Relaxed structures: Cmcm YGe(001) on P-3m1 CaMg2Sb2(0001)

5 cells of YGe(001) on 6 of CaMg2Sb2(0001), with [310] along [1-100]; the film is strained by +2.1% and −3.6% in the plane and +0.6% along its normal. The learned potential PET-MAD placed the film on the substrate, for up to three pairs of terminations. DFT then relaxed up to 6 Å on each side of the interface, with the rest of the substrate held and the rest of the film rigid, and the same atoms of each slab alone.

The interface (18 Ca, 30 Ge, 36 Mg, 36 Sb and 30 Y atoms), relaxed in r2SCAN+rVV10:
150
Lattice="0 8.0572 0 -13.9554 0 0 0 0 46.08" pbc="T T F"
Mg -11.632 1.347 6.746
Mg -6.981 1.347 6.746
Mg -2.329 1.347 6.746
Mg -9.306 5.376 6.746
Mg -4.655 5.376 6.746
Mg -0.003 5.376 6.746
Sb -9.305 2.689 7.341
Sb -4.653 2.689 7.341
Sb -0.001 2.689 7.341
Sb -11.631 6.717 7.341
Sb -6.979 6.717 7.341
Sb -2.327 6.717 7.341
Ca -13.952 0.002 9.297
Ca -9.3 0.002 9.297
Ca -4.648 0.002 9.297
Ca -11.626 4.031 9.297
Ca -6.974 4.031 9.297
Ca -2.322 4.031 9.297
Sb -11.63 1.343 11.124
Sb -6.978 1.343 11.124
Sb -2.326 1.343 11.124
Sb -9.304 5.371 11.124
Sb -4.652 5.371 11.124
Sb 0 5.371 11.124
Mg -9.304 2.686 12.051
Mg -4.652 2.686 12.051
Mg 0 2.686 12.051
Mg -11.63 6.714 12.051
Mg -6.978 6.714 12.051
Mg -2.326 6.714 12.051
Mg -11.63 1.343 14.029
Mg -6.978 1.343 14.029
Mg -2.326 1.343 14.029
Mg -9.304 5.371 14.029
Mg -4.652 5.371 14.029
Mg 0 5.371 14.029
Sb -9.304 2.686 14.957
Sb -4.652 2.686 14.957
Sb 0 2.686 14.957
Sb -11.63 6.714 14.957
Sb -6.978 6.714 14.957
Sb -2.326 6.714 14.957
Ca -9.304 0 16.809
Ca -4.652 0 16.809
Ca 0 0 16.809
Ca -11.63 4.029 16.809
Ca -6.978 4.029 16.809
Ca -2.326 4.029 16.809
Sb -11.63 1.343 18.662
Sb -6.978 1.343 18.662
Sb -2.326 1.343 18.662
Sb -9.304 5.371 18.662
Sb -4.652 5.371 18.662
Sb 0 5.371 18.662
Mg -9.304 2.686 19.589
Mg -4.652 2.686 19.589
Mg 0 2.686 19.589
Mg -11.63 6.714 19.589
Mg -6.978 6.714 19.589
Mg -2.326 6.714 19.589
Mg -11.63 1.343 21.567
Mg -6.978 1.343 21.567
Mg -2.326 1.343 21.567
Mg -9.304 5.371 21.567
Mg -4.652 5.371 21.567
Mg 0 5.371 21.567
Sb -9.278 2.667 22.511
Sb -4.688 2.69 22.514
Sb 0.001 2.681 22.452
Sb -11.609 6.704 22.469
Sb -6.967 6.711 22.537
Sb -2.35 6.726 22.478
Ca -11.568 3.985 24.229
Ca -13.942 8.051 24.21
Ca -2.411 4.023 24.261
Ca -4.641 0.053 24.428
Ca -9.274 7.998 24.373
Ca -7.007 4.072 24.463
Sb -0.058 5.219 25.812
Sb -11.643 0.938 26.175
Sb -2.185 1.474 26.222
Sb -9.445 5.238 26.345
Sb -7.01 1.453 26.39
Sb -4.567 5.598 26.439
Mg -13.641 2.676 26.738
Mg -2.01 6.806 26.826
Mg -4.526 2.81 27.031
Mg -12.001 6.245 27.322
Mg -7.225 6.846 27.396
Mg -9.697 2.512 27.467
Y -1.347 4.136 29.089
Ge -12.171 3.79 29.241
Y -4.074 7.323 29.229
Y -12.316 0.852 29.275
Ge -9.211 0.479 29.389
Y -6.823 2.379 29.391
Ge -6.436 5.297 29.443
Y -9.565 5.584 29.403
Ge -0.987 7.081 29.362
Ge -3.714 2.168 29.481
Y -12.943 5.872 31.243
Y -10.129 2.612 31.332
Ge -13.403 2.842 31.267
Ge -2.218 6.024 31.297
Ge -10.574 7.639 31.333
Y -1.781 1.043 31.37
Ge -5.008 1.188 31.4
Y -4.556 4.258 31.415
Ge -7.789 4.397 31.409
Y -7.323 7.435 31.401
Y -12.447 0.825 33.333
Ge -12.001 3.892 33.323
Y -1.273 4.051 33.343
Ge -0.8 7.119 33.342
Ge -9.211 0.649 33.382
Ge -3.598 2.288 33.395
Y -6.885 2.42 33.395
Ge -6.399 5.499 33.417
Y -9.682 5.647 33.362
Y -4.069 7.258 33.375
Ge -5.052 1.154 35.34
Ge -13.425 2.765 35.34
Ge -7.843 4.377 35.34
Ge -2.261 5.988 35.34
Ge -10.634 7.599 35.34
Y -1.803 0.986 35.352
Y -10.177 2.597 35.352
Y -4.594 4.208 35.352
Y -12.968 5.82 35.352
Y -7.385 7.431 35.352
Ge -9.212 0.64 37.376
Y -12.459 0.799 37.375
Ge -3.63 2.251 37.376
Y -6.877 2.411 37.375
Ge -12.003 3.863 37.376
Y -1.294 4.022 37.375
Ge -6.421 5.474 37.376
Y -9.668 5.634 37.375
Ge -0.839 7.086 37.376
Y -4.085 7.245 37.375
Y -1.831 0.976 39.346
Y -10.204 2.588 39.346
Y -4.622 4.199 39.346
Y -12.996 5.81 39.346
Y -7.413 7.422 39.346
Ge -4.866 1.27 39.393
Ge -13.239 2.882 39.393
Ge -7.657 4.493 39.393
Ge -2.075 6.105 39.393
Ge -10.448 7.716 39.393

The strained slab of Cmcm YGe(001) alone (30 Ge and 30 Y atoms), relaxed in r2SCAN+rVV10:
60
Lattice="0 8.0572 0 -13.9554 0 0 0 0 24" pbc="T T F"
Ge -9.349 0.565 6.948
Ge -3.767 2.176 6.948
Ge -12.14 3.788 6.948
Ge -6.558 5.399 6.948
Ge -0.976 7.011 6.948
Y -12.356 0.843 7.031
Y -6.774 2.454 7.031
Y -1.192 4.066 7.031
Y -9.565 5.677 7.031
Y -3.983 7.288 7.031
Y -1.728 1.04 8.99
Ge -4.934 1.209 8.987
Y -10.101 2.652 8.99
Ge -13.307 2.82 8.987
Y -4.519 4.263 8.99
Ge -7.725 4.432 8.987
Y -12.892 5.875 8.99
Ge -2.143 6.043 8.987
Y -7.31 7.486 8.99
Ge -10.516 7.655 8.987
Ge -9.128 0.701 11.011
Y -12.392 0.839 10.997
Ge -3.546 2.312 11.011
Y -6.81 2.45 10.997
Ge -11.919 3.924 11.011
Y -1.228 4.062 10.997
Ge -6.337 5.535 11.011
Y -9.601 5.673 10.997
Ge -0.755 7.146 11.011
Y -4.019 7.285 10.997
Y -1.731 1.02 12.986
Ge -4.979 1.188 12.973
Y -10.104 2.631 12.986
Ge -13.353 2.799 12.973
Y -4.522 4.242 12.986
Ge -7.771 4.411 12.973
Y -12.895 5.854 12.986
Ge -2.188 6.022 12.973
Y -7.313 7.465 12.986
Ge -10.562 7.633 12.973
Ge -9.14 0.674 15.009
Y -12.386 0.834 15.008
Ge -3.558 2.285 15.009
Y -6.804 2.445 15.008
Ge -11.931 3.897 15.009
Y -1.222 4.056 15.008
Ge -6.349 5.508 15.009
Y -9.595 5.668 15.008
Ge -0.766 7.12 15.009
Y -4.013 7.279 15.008
Y -1.759 1.01 16.98
Ge -4.793 1.304 17.026
Y -10.132 2.622 16.98
Ge -13.166 2.916 17.026
Y -4.55 4.233 16.98
Ge -7.584 4.527 17.026
Y -12.923 5.844 16.98
Ge -2.002 6.139 17.026
Y -7.341 7.456 16.98
Ge -10.375 7.75 17.026
